Relaxed structures: Cmc21 BaMgF4(010) on P63/mmc LaSeF(10-14)

3 cells of BaMgF4(010) on 1 of LaSeF(10-14), with [100] along [1-210]; the film is strained by +2.4% and −3.4% in the plane and +0.5% along its normal. The learned potential PET-MAD placed the film on the substrate, for up to three pairs of terminations. DFT then relaxed up to 6 Å on each side of the interface, with the rest of the substrate held and the rest of the film rigid, and the same atoms of each slab alone.

The interface (18 Ba, 94 F, 22 La, 18 Mg and 22 Se atoms), relaxed in r2SCAN+rVV10:
174
Lattice="4.2054 0 0 0 16.7137 0 0 0 56" pbc="T T F"
F 2.105 4.734 7.186
La 0.001 4.572 8.257
F 4.204 6.857 8.701
Se 4.199 1.683 8.753
Se 0.004 10.049 8.873
La 2.109 8.207 9.723
La 4.202 15.26 9.662
F 2.098 16.322 9.693
Se 2.103 4.905 10.467
Se 2.101 13.297 10.454
La 2.102 1.845 10.994
F 2.11 10.097 11.217
La 0.007 11.12 11.617
F 0.001 2.86 11.697
Se 0.001 7.976 12.235
Se 4.199 16.455 12.279
F 0.001 13.331 12.838
La 0 4.961 12.893
F 2.103 5.97 13.47
La 2.103 14.327 13.47
Se 2.103 2.85 14.065
Se 2.103 11.207 14.065
La 2.103 8.086 14.66
F 2.103 16.443 14.66
La 0 0.788 15.255
F 0 9.145 15.255
Se 0 6.024 15.85
Se 0 14.381 15.85
F 0 2.904 16.445
La 0 11.261 16.445
La 2.103 3.962 17.04
F 2.103 12.319 17.04
Se 2.103 0.842 17.635
Se 2.103 9.199 17.635
F 2.103 6.078 18.23
La 2.103 14.435 18.23
La 0 7.136 18.825
F 0 15.493 18.825
Se 0 4.016 19.421
Se 0 12.373 19.421
La 0 0.896 20.016
F 0 9.253 20.016
F 2.103 1.954 20.611
La 2.103 10.311 20.611
Se 2.103 7.191 21.206
Se 2.103 15.547 21.206
F 2.103 12.427 21.769
La 2.103 4.092 21.854
La 0.001 13.474 22.344
F 0.001 5.13 22.494
Se 0 10.424 23.037
Se 0 2.087 23.081
F 0.001 15.587 23.444
La 0.001 7.24 23.696
La 2.103 16.675 24.015
F 2.103 8.319 24.126
Se 2.105 13.61 24.693
Se 2.104 5.099 25.03
La 2.103 10.405 25.396
Se 0 0.196 26.207
F 0.003 11.612 26.272
La 0.004 3.21 26.407
Se 0.001 8.464 26.435
La 0.004 13.936 26.965
F 2.106 2.66 27.245
F 2.107 13.157 27.726
F 0.006 4.706 28.32
Ba 2.107 6.609 28.273
F 0.011 15.642 28.813
F 0.006 2.146 28.94
F 0.008 10.37 28.997
F 0.006 13.15 29.317
F 0.005 7.345 29.448
Ba 2.109 0.759 29.505
Ba 2.109 11.669 29.959
F 2.11 3.495 30.155
Mg 0.008 3.68 30.185
Mg 0.006 9.004 30.379
F 2.11 9.054 30.38
Mg 0.008 14.709 30.481
F 2.111 14.735 30.546
F 0.008 5.162 31.346
F 0.008 16.472 31.267
F 0.007 10.74 31.457
F 0.007 2.433 31.77
F 0.009 13.591 32.007
F 0.008 8.11 32.067
F 2.111 0.773 32.801
F 2.111 11.94 32.801
Mg 0.009 0.812 32.909
Mg 0.009 6.332 32.868
F 2.111 6.3 32.953
Mg 0.008 11.899 32.983
Ba 2.111 3.489 33.696
Ba 2.111 8.907 33.786
Ba 2.111 14.562 33.802
F 0.008 4.869 34.136
F 0.008 10.44 34.136
F 0.008 16.011 34.136
F 0.009 1.942 34.489
F 0.009 7.514 34.489
F 0.009 13.085 34.489
F 2.112 4.728 36.019
F 2.112 10.3 36.019
F 2.112 15.871 36.019
F 2.111 2.084 36.371
F 2.111 7.655 36.371
F 2.111 13.226 36.371
Ba 0.009 0.622 36.751
Ba 0.009 6.193 36.751
Ba 0.009 11.764 36.751
Mg 2.112 3.567 37.57
Mg 2.112 9.138 37.57
Mg 2.112 14.709 37.57
F 0.01 3.564 37.681
F 0.01 9.135 37.681
F 0.01 14.706 37.681
F 2.112 5.274 38.515
F 2.112 10.845 38.515
F 2.112 16.416 38.515
F 2.113 2.489 39.155
F 2.113 8.06 39.155
F 2.113 13.632 39.155
F 0.009 0.778 39.988
F 0.009 6.349 39.988
F 0.009 11.92 39.988
Mg 2.112 0.782 40.099
Mg 2.112 6.353 40.099
Mg 2.112 11.924 40.099
Ba 0.009 3.408 40.918
Ba 0.009 8.979 40.918
Ba 0.009 14.55 40.918
F 2.111 4.869 41.298
F 2.111 10.44 41.298
F 2.111 16.011 41.298
F 2.112 1.942 41.651
F 2.112 7.514 41.651
F 2.112 13.085 41.651
F 0.01 4.728 43.181
F 0.01 10.3 43.181
F 0.01 15.871 43.181
F 0.008 2.084 43.533
F 0.008 7.655 43.533
F 0.008 13.226 43.533
Ba 2.112 0.622 43.912
Ba 2.112 6.193 43.912
Ba 2.112 11.764 43.912
Mg 0.011 3.561 44.733
Mg 0.011 9.133 44.733
Mg 0.011 14.704 44.733
F 2.112 3.551 44.861
F 2.112 9.122 44.861
F 2.112 14.694 44.861
F 0.008 5.245 45.719
F 0.008 10.816 45.719
F 0.008 16.388 45.719
F 0.009 2.421 46.282
F 0.009 7.992 46.282
F 0.009 13.563 46.282
F 2.11 0.739 47.211
F 2.11 6.311 47.211
F 2.11 11.882 47.211
Mg 0.009 0.749 47.358
Mg 0.009 6.32 47.358
Mg 0.009 11.892 47.358
Ba 2.108 3.384 47.958
Ba 2.108 8.955 47.958
Ba 2.108 14.526 47.958
F 0.007 4.764 48.441
F 0.007 10.335 48.441
F 0.007 15.906 48.441
F 0.007 2.009 48.811
F 0.007 7.58 48.811
F 0.007 13.152 48.811

The strained slab of Cmc21 BaMgF4(010) alone (18 Ba, 72 F and 18 Mg atoms), relaxed in r2SCAN+rVV10:
108
Lattice="4.2054 0 0 0 16.7137 0 0 0 33.6" pbc="T T F"
F 0.009 4.799 6.833
F 0.009 10.37 6.832
F 0.009 15.941 6.833
F 0.009 1.984 7.191
F 0.008 7.555 7.191
F 0.009 13.127 7.191
Ba 2.111 0.605 7.68
Ba 2.111 6.176 7.681
Ba 2.111 11.747 7.678
Mg 0.009 3.537 8.275
Mg 0.009 9.108 8.275
Mg 0.01 14.679 8.275
F 2.112 3.524 8.435
F 2.112 9.096 8.434
F 2.112 14.666 8.435
F 0.01 5.198 9.363
F 0.01 10.769 9.362
F 0.01 16.34 9.362
F 0.01 2.456 9.913
F 0.01 8.028 9.913
F 0.01 13.599 9.913
F 2.113 0.764 10.771
F 2.113 6.335 10.771
F 2.113 11.905 10.772
Mg 0.01 0.774 10.902
Mg 0.011 6.346 10.902
Mg 0.01 11.917 10.902
Ba 2.113 3.414 11.7
Ba 2.113 8.986 11.699
Ba 2.113 14.556 11.7
F 0.011 4.866 12.1
F 0.011 10.437 12.1
F 0.011 16.009 12.1
F 0.011 1.94 12.453
F 0.011 7.511 12.453
F 0.011 13.082 12.453
F 2.115 4.726 13.983
F 2.115 10.297 13.983
F 2.115 15.868 13.983
F 2.113 2.081 14.335
F 2.113 7.653 14.335
F 2.113 13.224 14.335
Ba 0.011 0.62 14.715
Ba 0.011 6.191 14.715
Ba 0.011 11.762 14.715
Mg 2.115 3.564 15.534
Mg 2.115 9.136 15.534
Mg 2.115 14.707 15.534
F 0.012 3.562 15.645
F 0.012 9.133 15.645
F 0.012 14.704 15.645
F 2.114 5.271 16.48
F 2.114 10.842 16.48
F 2.114 16.414 16.48
F 2.115 2.487 17.119
F 2.115 8.058 17.119
F 2.115 13.629 17.119
F 0.011 0.776 17.952
F 0.011 6.347 17.952
F 0.011 11.918 17.952
Mg 2.114 0.779 18.064
Mg 2.114 6.351 18.064
Mg 2.114 11.922 18.064
Ba 0.011 3.405 18.882
Ba 0.011 8.977 18.882
Ba 0.011 14.548 18.882
F 2.113 4.866 19.262
F 2.113 10.437 19.262
F 2.113 16.009 19.262
F 2.114 1.94 19.615
F 2.114 7.511 19.615
F 2.114 13.082 19.615
F 0.012 4.726 21.145
F 0.012 10.297 21.145
F 0.012 15.868 21.145
F 0.011 2.081 21.497
F 0.011 7.653 21.497
F 0.011 13.224 21.497
Ba 2.114 0.62 21.877
Ba 2.114 6.191 21.877
Ba 2.114 11.762 21.877
Mg 0.013 3.559 22.698
Mg 0.013 9.13 22.698
Mg 0.013 14.702 22.698
F 2.115 3.549 22.826
F 2.115 9.12 22.826
F 2.115 14.691 22.826
F 0.01 5.243 23.683
F 0.01 10.814 23.683
F 0.01 16.386 23.683
F 0.011 2.419 24.246
F 0.011 7.99 24.246
F 0.011 13.561 24.246
F 2.112 0.737 25.175
F 2.112 6.308 25.175
F 2.112 11.88 25.175
Mg 0.011 0.747 25.322
Mg 0.011 6.318 25.322
Mg 0.011 11.889 25.322
Ba 2.11 3.382 25.922
Ba 2.11 8.953 25.922
Ba 2.11 14.524 25.922
F 0.009 4.762 26.405
F 0.009 10.333 26.405
F 0.009 15.904 26.405
F 0.01 2.007 26.775
F 0.01 7.578 26.775
F 0.01 13.149 26.775
